Relaxed structures: Fm-3m Mg2Si(111) on R3m BaTiO3(11-20)

5 cells of Mg2Si(111) on 4 of BaTiO3(11-20), with [1-21] along [1-10-1]; the film is strained by +3.4% and +1.4% in the plane and −0.9% along its normal. The learned potential PET-MAD placed the film on the substrate, for up to three pairs of terminations. DFT then relaxed up to 6 Å on each side of the interface, with the rest of the substrate held and the rest of the film rigid, and the same atoms of each slab alone.

The interface (28 Ba, 70 Mg, 84 O, 35 Si and 28 Ti atoms), relaxed in r2SCAN+rVV10:
245
Lattice="-8.0031 0 0 3.9709 -11.3289 0 0 0 57.6" pbc="T T F"
O -2.057 -7.097 6.526
O 1.944 -7.097 6.526
O -6.043 -1.433 6.526
O -2.042 -1.433 6.526
Ba -4.036 -5.687 7.558
Ba -0.035 -5.687 7.558
Ba -4.021 -0.022 7.558
Ba -0.019 -0.022 7.558
O -4.073 -8.662 7.701
O -0.072 -8.662 7.701
O -4.058 -2.998 7.701
O -0.057 -2.998 7.701
Ti -2.028 -8.298 7.781
Ti 1.974 -8.298 7.781
Ti -6.014 -2.634 7.781
Ti -2.013 -2.634 7.781
O -2.075 -10.085 9.042
O 1.927 -10.085 9.042
O -6.061 -4.42 9.042
O -2.06 -4.42 9.042
O -2.062 -7.171 9.192
O 1.94 -7.171 9.192
O -6.048 -1.506 9.192
O -2.047 -1.506 9.192
Ti -1.974 -11.25 10.5
Ti 2.027 -11.25 10.5
O -4.093 -5.716 10.503
O -0.091 -5.716 10.503
Ti -5.96 -5.585 10.5
Ti -1.959 -5.585 10.5
O -4.078 -0.052 10.503
O -0.076 -0.052 10.503
Ba -4.028 -8.506 10.556
Ba -0.026 -8.506 10.556
Ba -4.012 -2.841 10.556
Ba -0.011 -2.841 10.556
O -2.071 -9.991 11.921
O 1.931 -9.991 11.921
O -6.057 -4.327 11.921
O -2.055 -4.327 11.921
O -2.063 -7.159 11.956
O 1.938 -7.159 11.956
O -6.049 -1.495 11.956
O -2.048 -1.495 11.956
O -4.093 -8.558 13.352
O -0.091 -8.558 13.352
Ti -1.986 -8.443 13.352
Ti 2.016 -8.443 13.352
Ba -4.02 -5.668 13.352
Ba -0.018 -5.668 13.352
O -4.077 -2.893 13.352
O -0.076 -2.893 13.352
Ti -5.972 -2.778 13.352
Ti -1.97 -2.778 13.352
Ba -4.004 -0.004 13.352
Ba -0.003 -0.004 13.352
O -2.063 -7.159 14.748
O 1.938 -7.159 14.748
O -6.049 -1.495 14.748
O -2.048 -1.495 14.748
O -2.071 -9.991 14.783
O 1.931 -9.991 14.783
O -6.057 -4.327 14.783
O -2.055 -4.327 14.783
Ti -1.993 -11.275 16.179
Ti 2.008 -11.275 16.179
Ba -4.027 -8.5 16.179
Ba -0.026 -8.5 16.179
O -4.085 -5.725 16.179
O -0.084 -5.725 16.179
Ti -5.979 -5.61 16.179
Ti -1.978 -5.61 16.179
Ba -4.012 -2.836 16.179
Ba -0.01 -2.836 16.179
O -4.07 -0.061 16.179
O -0.068 -0.061 16.179
O -2.071 -9.991 17.574
O 1.931 -9.991 17.574
O -2.063 -7.159 17.61
O 1.938 -7.159 17.61
O -6.057 -4.327 17.574
O -2.055 -4.327 17.574
O -6.049 -1.495 17.61
O -2.048 -1.495 17.61
O -4.093 -8.558 19.005
O -0.091 -8.558 19.005
Ti -1.986 -8.443 19.005
Ti 2.016 -8.443 19.005
Ba -4.02 -5.668 19.005
Ba -0.018 -5.668 19.005
O -4.077 -2.893 19.005
O -0.076 -2.893 19.005
Ti -5.972 -2.778 19.005
Ti -1.97 -2.778 19.005
Ba -4.004 -0.004 19.005
Ba -0.003 -0.004 19.005
O 1.933 -10.005 20.429
O 1.94 -7.184 20.439
O -2.065 -7.113 20.397
O -6.046 -1.485 20.394
O -2.05 -1.472 20.424
O -2.066 -9.956 20.509
O -6.054 -4.33 20.499
O -2.057 -4.29 20.502
Ti -1.931 -0.018 21.744
Ba -4.036 -8.525 21.793
Ba -0.004 -8.517 21.799
Ti -1.969 -5.653 21.811
Ba -4.044 -2.869 21.815
Ba 0.027 -2.875 21.796
O -0.089 -0.067 21.841
Ti -1.959 -11.275 21.886
O -4.089 -5.728 21.896
O -0.106 -5.729 21.87
Ti -5.971 -5.628 21.926
O -4.071 -0.059 21.868
O -2.062 -7.198 23.149
O 1.933 -9.986 23.187
O -6.063 -1.518 23.168
O -6.097 -4.384 23.324
O -2.039 -1.461 23.259
O -2.086 -10.113 23.39
O 1.931 -7.071 23.427
O -2.07 -4.467 23.414
Ti 2.031 -8.728 24.494
Ti -1.984 -8.394 24.498
Ti -1.936 -2.801 24.469
O -4.068 -8.596 24.562
O -0.098 -8.57 24.557
O -4.164 -3.005 24.558
O -0.037 -2.989 24.598
Ti -5.986 -2.649 24.569
Ba -4.034 -5.746 24.771
Ba -0.039 -5.748 24.782
Ba -3.933 -0.06 24.931
Ba -0.099 -0.072 24.945
O 1.923 -9.82 25.931
O -2.082 -7.193 25.853
O -6.052 -1.361 25.881
O -2.155 -1.97 26.011
Mg 1.959 -9.698 27.849
Mg -2.044 -7.454 27.768
Mg -2.027 -2.728 27.794
Mg -6.046 -0.872 27.8
Mg -6.024 -5.128 28.279
Si -0.754 -9.776 28.577
Si -4.71 -7.397 28.615
Si -0.683 -5.111 28.575
Si -4.647 -2.946 28.762
Si -0.645 -0.584 28.755
Mg 0.58 -7.498 29.525
Mg -3.342 -9.713 29.553
Mg -3.273 -5.149 29.577
Mg -3.351 -0.627 29.597
Mg 0.598 -2.831 29.651
Mg -0.743 -9.723 31.355
Mg -4.729 -7.411 31.358
Mg -0.672 -5.17 31.368
Mg -4.695 -2.933 31.44
Mg -0.682 -0.601 31.43
Si -3.384 -9.671 32.327
Si 0.615 -7.444 32.294
Si -3.346 -5.181 32.331
Si -3.362 -0.635 32.333
Si 0.634 -2.904 32.358
Mg 1.956 -9.699 33.212
Mg -2.04 -7.433 33.212
Mg -6.035 -5.167 33.212
Mg -2.027 -2.901 33.212
Mg -6.023 -0.636 33.212
Mg -3.382 -9.697 35.04
Mg 0.625 -7.431 35.04
Mg -3.37 -5.165 35.04
Mg 0.638 -2.9 35.04
Mg -3.358 -0.634 35.04
Si 1.956 -9.698 35.935
Si -2.04 -7.432 35.935
Si -6.035 -5.166 35.935
Si -2.027 -2.901 35.935
Si -6.023 -0.635 35.935
Mg -0.712 -9.699 36.83
Mg -4.707 -7.433 36.83
Mg -0.7 -5.167 36.83
Mg -4.695 -2.901 36.83
Mg -0.687 -0.636 36.83
Mg 1.953 -9.697 38.657
Mg -2.042 -7.431 38.657
Mg -6.038 -5.165 38.657
Mg -2.03 -2.9 38.657
Mg -6.026 -0.634 38.657
Si -0.712 -9.698 39.552
Si -4.707 -7.432 39.552
Si -0.7 -5.166 39.552
Si -4.695 -2.901 39.552
Si -0.688 -0.635 39.552
Mg -3.379 -9.699 40.446
Mg 0.628 -7.433 40.446
Mg -3.367 -5.167 40.446
Mg 0.64 -2.901 40.446
Mg -3.355 -0.636 40.446
Mg -0.715 -9.697 42.273
Mg -4.71 -7.431 42.273
Mg -0.702 -5.165 42.273
Mg -4.698 -2.9 42.273
Mg -0.69 -0.634 42.273
Si -3.38 -9.698 43.169
Si 0.628 -7.432 43.169
Si -3.368 -5.166 43.169
Si 0.64 -2.901 43.169
Si -3.355 -0.635 43.169
Mg 1.956 -9.699 44.063
Mg -2.04 -7.433 44.063
Mg -6.035 -5.167 44.063
Mg -2.027 -2.901 44.063
Mg -6.023 -0.636 44.063
Mg -3.382 -9.697 45.891
Mg 0.625 -7.431 45.891
Mg -3.37 -5.165 45.891
Mg 0.638 -2.9 45.891
Mg -3.358 -0.634 45.891
Si 1.956 -9.697 46.766
Si -2.04 -7.431 46.766
Si -6.035 -5.166 46.766
Si -2.028 -2.9 46.766
Si -6.023 -0.634 46.766
Mg -0.712 -9.698 47.685
Mg -4.707 -7.432 47.685
Mg -0.7 -5.166 47.685
Mg -4.695 -2.901 47.685
Mg -0.687 -0.635 47.685
Mg 1.947 -9.696 49.461
Mg -2.048 -7.43 49.461
Mg -6.043 -5.164 49.461
Mg -2.036 -2.899 49.461
Mg -6.031 -0.633 49.461
Si -0.728 -9.696 50.439
Si -4.724 -7.43 50.439
Si -0.716 -5.164 50.439
Si -4.712 -2.898 50.439
Si -0.704 -0.633 50.439
Mg -3.395 -9.694 51.053
Mg 0.613 -7.428 51.053
Mg -3.383 -5.162 51.053
Mg 0.625 -2.897 51.053
Mg -3.37 -0.631 51.053

The strained slab of Fm-3m Mg2Si(111) alone (70 Mg and 35 Si atoms), relaxed in r2SCAN+rVV10:
105
Lattice="-8.0031 0 0 3.9709 -11.3289 0 0 0 38.4" pbc="T T F"
Mg 2.003 -9.695 7.666
Mg -1.992 -7.429 7.666
Mg -5.988 -5.163 7.666
Mg -1.98 -2.897 7.666
Mg -5.975 -0.631 7.666
Si -0.665 -9.695 8.295
Si -4.661 -7.429 8.295
Si -0.653 -5.163 8.295
Si -4.648 -2.897 8.296
Si -0.641 -0.632 8.295
Mg -3.341 -9.694 9.269
Mg 0.666 -7.429 9.269
Mg -3.329 -5.163 9.269
Mg 0.678 -2.897 9.269
Mg -3.317 -0.631 9.269
Mg -0.678 -9.692 11.06
Mg -4.674 -7.426 11.06
Mg -0.666 -5.161 11.06
Mg -4.661 -2.895 11.06
Mg -0.654 -0.629 11.06
Si -3.346 -9.692 11.974
Si 0.662 -7.426 11.974
Si -3.334 -5.161 11.974
Si 0.674 -2.895 11.974
Si -3.321 -0.629 11.974
Mg 1.99 -9.692 12.867
Mg -2.006 -7.427 12.867
Mg -6.001 -5.161 12.867
Mg -1.994 -2.895 12.867
Mg -5.989 -0.629 12.867
Mg -3.349 -9.691 14.694
Mg 0.659 -7.425 14.694
Mg -3.336 -5.159 14.694
Mg 0.671 -2.893 14.694
Mg -3.324 -0.628 14.694
Si 1.989 -9.692 15.59
Si -2.006 -7.426 15.59
Si -6.002 -5.16 15.59
Si -1.994 -2.894 15.59
Si -5.989 -0.629 15.59
Mg -0.678 -9.692 16.484
Mg -4.674 -7.427 16.484
Mg -0.666 -5.161 16.484
Mg -4.661 -2.895 16.484
Mg -0.654 -0.629 16.484
Mg 1.987 -9.691 18.311
Mg -2.009 -7.425 18.311
Mg -6.004 -5.159 18.311
Mg -1.996 -2.893 18.311
Mg -5.992 -0.628 18.311
Si -0.678 -9.692 19.207
Si -4.674 -7.426 19.207
Si -0.666 -5.16 19.207
Si -4.662 -2.894 19.207
Si -0.654 -0.629 19.207
Mg -3.346 -9.692 20.101
Mg 0.662 -7.427 20.101
Mg -3.333 -5.161 20.101
Mg 0.674 -2.895 20.101
Mg -3.321 -0.629 20.101
Mg -0.681 -9.691 21.928
Mg -4.676 -7.425 21.928
Mg -0.669 -5.159 21.928
Mg -4.664 -2.893 21.928
Mg -0.656 -0.628 21.928
Si -3.346 -9.692 22.824
Si 0.662 -7.426 22.824
Si -3.334 -5.16 22.824
Si 0.674 -2.894 22.824
Si -3.321 -0.629 22.824
Mg 1.99 -9.692 23.718
Mg -2.006 -7.427 23.718
Mg -6.001 -5.161 23.718
Mg -1.994 -2.895 23.718
Mg -5.989 -0.629 23.718
Mg -3.349 -9.691 25.545
Mg 0.659 -7.425 25.545
Mg -3.336 -5.159 25.545
Mg 0.671 -2.893 25.545
Mg -3.324 -0.628 25.545
Si 1.989 -9.691 26.42
Si -2.006 -7.425 26.42
Si -6.002 -5.16 26.42
Si -1.994 -2.894 26.42
Si -5.989 -0.628 26.42
Mg -0.678 -9.692 27.34
Mg -4.674 -7.426 27.34
Mg -0.666 -5.16 27.34
Mg -4.661 -2.894 27.34
Mg -0.654 -0.628 27.34
Mg 1.981 -9.69 29.115
Mg -2.014 -7.424 29.115
Mg -6.01 -5.158 29.115
Mg -2.002 -2.892 29.115
Mg -5.997 -0.627 29.115
Si -0.695 -9.689 30.094
Si -4.69 -7.424 30.094
Si -0.683 -5.158 30.094
Si -4.678 -2.892 30.094
Si -0.67 -0.626 30.094
Mg -3.361 -9.688 30.707
Mg 0.646 -7.422 30.707
Mg -3.349 -5.156 30.707
Mg 0.659 -2.89 30.707
Mg -3.337 -0.624 30.707
